Relaxed structures: Fm-3m Cu(111) on P-6m2 WC(10-10)

15 cells of Cu(111) on 10 of WC(10-10), with [31-4] along [1-21-9]; the film is strained by +1.3% and −1.8% in the plane and +0.2% along its normal. The learned potential PET-MAD placed the film on the substrate, for up to three pairs of terminations. DFT then relaxed up to 6 Å on each side of the interface, with the rest of the substrate held and the rest of the film rigid, and the same atoms of each slab alone.

The interface (C50Cu90W50), relaxed in r2SCAN+rVV10:
190
Lattice="-8.4986 2.9049 0 -2.8329 -8.7147 0 0 0 35.84" pbc="T T F"
W -8.501 -5.81 6.556
W -5.668 -5.81 6.556
W -2.835 -5.81 6.556
W -8.501 -2.905 6.556
W -5.668 -2.905 6.556
W -2.835 -2.905 6.556
W -8.501 0 6.556
W -5.668 0 6.556
W -2.835 0 6.556
W -0.002 0 6.556
C -4.253 -7.263 7.282
C -9.918 -4.358 7.282
C -7.086 -4.358 7.282
C -4.253 -4.358 7.282
C -1.42 -4.358 7.282
C -7.086 -1.453 7.282
C -4.253 -1.453 7.282
C -1.42 -1.453 7.282
C -7.086 1.452 7.282
C -4.253 1.452 7.282
W -5.667 -7.262 8.987
W -2.834 -7.262 8.987
W -8.5 -4.357 8.987
W -5.667 -4.357 8.987
W -2.834 -4.357 8.987
W -8.5 -1.452 8.987
W -5.667 -1.452 8.987
W -2.834 -1.452 8.987
W -8.5 1.452 8.987
W -5.667 1.452 8.987
C -9.92 -5.81 9.843
C -7.087 -5.81 9.843
C -4.254 -5.81 9.843
C -9.92 -2.905 9.843
C -7.087 -2.905 9.843
C -4.254 -2.905 9.843
C -1.421 -2.905 9.843
C -7.087 0 9.843
C -4.254 0 9.843
C -1.421 0 9.843
W -8.499 -5.81 11.517
W -5.666 -5.81 11.517
W -2.833 -5.81 11.517
W -8.499 -2.905 11.517
W -5.666 -2.905 11.517
W -2.833 -2.905 11.517
W -8.499 0 11.517
W -5.666 0 11.517
W -2.833 0 11.517
W 0 0 11.517
C -4.249 -7.262 12.355
C -9.915 -4.357 12.355
C -7.082 -4.357 12.355
C -4.249 -4.357 12.355
C -1.416 -4.357 12.355
C -7.082 -1.453 12.355
C -4.249 -1.453 12.355
C -1.416 -1.453 12.355
C -7.082 1.452 12.355
C -4.249 1.452 12.355
W -5.662 -7.266 14.034
W -2.835 -7.262 14.041
W -8.502 -4.357 14.028
W -5.662 -4.36 14.03
W -2.833 -4.359 14.042
W -8.503 -1.451 14.032
W -5.664 -1.453 14.029
W -2.831 -1.456 14.039
W -8.503 1.454 14.037
W -5.667 1.452 14.028
C -7.079 -5.813 14.844
C -7.083 -2.905 14.837
C -9.922 -5.808 14.875
C -4.246 -5.811 14.891
C -9.923 -2.906 14.887
C -4.243 -2.907 14.886
C -1.421 -2.906 14.891
C -7.087 0.003 14.853
C -4.244 -0.004 14.869
C -1.418 -0.001 14.891
W -8.491 -5.812 16.529
W -5.674 -5.82 16.544
W -8.489 -2.904 16.533
W -5.676 -2.906 16.534
W -5.67 0.001 16.532
W -2.833 -8.7 16.574
W -2.835 -5.807 16.586
W -2.834 -2.919 16.581
W -8.493 0.011 16.551
W -2.837 -0.019 16.564
C -7.083 -4.358 17.147
C -7.081 -1.449 17.163
C -4.253 1.444 17.212
C -7.077 1.463 17.245
C -9.907 -4.348 17.341
C -4.256 -1.469 17.327
C -1.413 -1.458 17.343
C -4.274 -7.265 17.353
C -4.277 -4.361 17.375
C -9.899 -1.46 17.366
Cu -3.054 -7.057 19.015
Cu -9.534 -5.5 19.035
Cu -2.853 -4.409 18.978
Cu -2.671 -1.779 19.019
Cu -7.378 -6.722 19.072
Cu -5.021 -5.515 19.145
Cu -7.196 -4.247 19.075
Cu -9.375 -2.974 19.052
Cu -4.838 -3.029 19.089
Cu -7.023 -1.781 19.074
Cu -0.436 -0.892 19.103
Cu -9.162 -0.475 19.124
Cu -4.71 -0.51 19.079
Cu -6.858 0.703 19.059
Cu -2.443 0.736 19.132
Cu -2.267 -5.762 21.101
Cu -6.583 -5.569 21.137
Cu -10.94 -5.398 21.121
Cu -8.675 -4.246 21.106
Cu -2.081 -3.228 21.122
Cu -6.398 -3.061 21.128
Cu -4.125 -1.864 21.143
Cu -8.486 -1.739 21.133
Cu -6.218 -0.552 21.123
Cu -3.942 0.641 21.145
Cu -8.294 0.784 21.149
Cu -6.029 1.96 21.11
Cu -4.49 -6.901 21.178
Cu -4.301 -4.374 21.167
Cu -1.871 -0.713 21.152
Cu -3.887 -8.241 23.208
Cu -5.969 -6.888 23.205
Cu -3.698 -5.714 23.211
Cu -8.055 -5.539 23.188
Cu -5.781 -4.375 23.199
Cu -10.128 -4.181 23.179
Cu -3.513 -3.195 23.209
Cu -7.865 -3.028 23.191
Cu -1.25 -2.049 23.201
Cu -5.593 -1.857 23.193
Cu -9.941 -1.663 23.184
Cu -3.326 -0.685 23.205
Cu -7.673 -0.513 23.198
Cu -5.409 0.661 23.191
Cu -7.482 2.012 23.192
Cu -3.096 -7.041 25.26
Cu -7.439 -6.848 25.26
Cu -5.173 -5.686 25.26
Cu -9.517 -5.492 25.26
Cu -2.907 -4.524 25.26
Cu -7.25 -4.33 25.26
Cu -4.984 -3.168 25.26
Cu -9.328 -2.974 25.26
Cu -2.718 -2.006 25.26
Cu -7.062 -1.812 25.26
Cu -0.452 -0.844 25.26
Cu -4.795 -0.65 25.26
Cu -9.139 -0.457 25.26
Cu -2.529 0.512 25.26
Cu -6.873 0.705 25.26
Cu -4.553 -7.002 27.296
Cu -2.287 -5.84 27.296
Cu -6.631 -5.647 27.296
Cu -10.974 -5.453 27.296
Cu -4.364 -4.485 27.296
Cu -8.708 -4.291 27.296
Cu -2.098 -3.323 27.296
Cu -6.442 -3.129 27.296
Cu -4.175 -1.967 27.296
Cu -8.519 -1.773 27.296
Cu -1.909 -0.805 27.296
Cu -6.253 -0.611 27.296
Cu -3.987 0.551 27.296
Cu -8.33 0.744 27.296
Cu -6.064 1.906 27.296
Cu -3.928 -8.313 29.327
Cu -6.005 -6.958 29.327
Cu -3.739 -5.796 29.327
Cu -8.083 -5.602 29.327
Cu -5.816 -4.44 29.327
Cu -10.16 -4.246 29.327
Cu -3.55 -3.278 29.327
Cu -7.894 -3.084 29.327
Cu -1.284 -2.116 29.327
Cu -5.628 -1.922 29.327
Cu -9.971 -1.729 29.327
Cu -3.361 -0.76 29.327
Cu -7.705 -0.567 29.327
Cu -5.439 0.595 29.327
Cu -7.516 1.951 29.327

The strained slab of Fm-3m Cu(111) alone (Cu90), relaxed in r2SCAN+rVV10:
90
Lattice="-8.4986 2.9049 0 -2.8329 -8.7147 0 0 0 24" pbc="T T F"
Cu -3.056 -6.979 6.882
Cu -7.4 -6.785 6.882
Cu -5.133 -5.623 6.882
Cu -9.477 -5.43 6.881
Cu -2.867 -4.461 6.882
Cu -7.211 -4.268 6.881
Cu -4.944 -3.106 6.882
Cu -9.288 -2.912 6.882
Cu -2.678 -1.944 6.883
Cu -7.022 -1.75 6.881
Cu -0.412 -0.782 6.882
Cu -4.756 -0.588 6.882
Cu -9.1 -0.395 6.882
Cu -2.489 0.574 6.882
Cu -6.833 0.767 6.881
Cu -4.513 -6.94 8.921
Cu -2.247 -5.778 8.92
Cu -6.591 -5.585 8.92
Cu -10.934 -5.391 8.92
Cu -4.324 -4.422 8.921
Cu -8.668 -4.23 8.92
Cu -2.058 -3.26 8.921
Cu -6.402 -3.068 8.92
Cu -4.135 -1.904 8.921
Cu -8.479 -1.712 8.92
Cu -1.869 -0.742 8.921
Cu -6.213 -0.55 8.92
Cu -3.947 0.613 8.92
Cu -8.291 0.806 8.92
Cu -6.024 1.968 8.92
Cu -3.894 -8.256 10.964
Cu -5.972 -6.901 10.964
Cu -3.705 -5.738 10.964
Cu -8.05 -5.545 10.964
Cu -5.783 -4.383 10.964
Cu -10.127 -4.189 10.964
Cu -3.517 -3.22 10.965
Cu -7.861 -3.028 10.964
Cu -1.25 -2.059 10.964
Cu -5.595 -1.866 10.964
Cu -9.938 -1.671 10.964
Cu -3.328 -0.703 10.965
Cu -7.672 -0.51 10.964
Cu -5.406 0.652 10.964
Cu -7.483 2.008 10.964
Cu -3.088 -7.06 13.019
Cu -7.432 -6.867 13.019
Cu -5.165 -5.705 13.019
Cu -9.509 -5.511 13.019
Cu -2.899 -4.543 13.019
Cu -7.243 -4.349 13.019
Cu -4.976 -3.187 13.019
Cu -9.32 -2.994 13.019
Cu -2.71 -2.025 13.019
Cu -7.054 -1.832 13.019
Cu -0.444 -0.863 13.019
Cu -4.788 -0.67 13.019
Cu -9.131 -0.476 13.019
Cu -2.521 0.492 13.019
Cu -6.865 0.686 13.019
Cu -4.545 -7.021 15.055
Cu -2.279 -5.859 15.055
Cu -6.623 -5.666 15.055
Cu -10.967 -5.472 15.055
Cu -4.357 -4.504 15.055
Cu -8.7 -4.31 15.055
Cu -2.09 -3.342 15.055
Cu -6.434 -3.148 15.055
Cu -4.168 -1.986 15.055
Cu -8.511 -1.793 15.055
Cu -1.901 -0.824 15.055
Cu -6.245 -0.631 15.055
Cu -3.979 0.531 15.055
Cu -8.323 0.725 15.055
Cu -6.056 1.887 15.055
Cu -3.92 -8.332 17.086
Cu -5.998 -6.977 17.086
Cu -3.731 -5.815 17.086
Cu -8.075 -5.621 17.086
Cu -5.809 -4.459 17.086
Cu -10.152 -4.265 17.086
Cu -3.542 -3.297 17.086
Cu -7.886 -3.103 17.086
Cu -1.276 -2.135 17.086
Cu -5.62 -1.942 17.086
Cu -9.964 -1.748 17.086
Cu -3.354 -0.78 17.086
Cu -7.697 -0.586 17.086
Cu -5.431 0.576 17.086
Cu -7.508 1.932 17.086
